Relaxed crystal structures

La2Pd6B (R-3m), relaxed in r2SCAN:
{"group": "R-3m", "cell": {"a": 5.9, "c": 15.653}, "sites": [["La", "6c", 0, 0, 0.254], ["Pd", "18h", 0.1655, 0.8345, 0.5783], ["B", "3a", 0, 0, 0]]}

La2Pd6B (Fm-3m), relaxed in r2SCAN:
{"group": "Fm-3m", "cell": {"a": 8.565}, "sites": [["La", "8c", 0.25, 0.25, 0.25], ["Pd", "24e", 0.2563, 0, 0], ["B", "4a", 0, 0, 0]]}
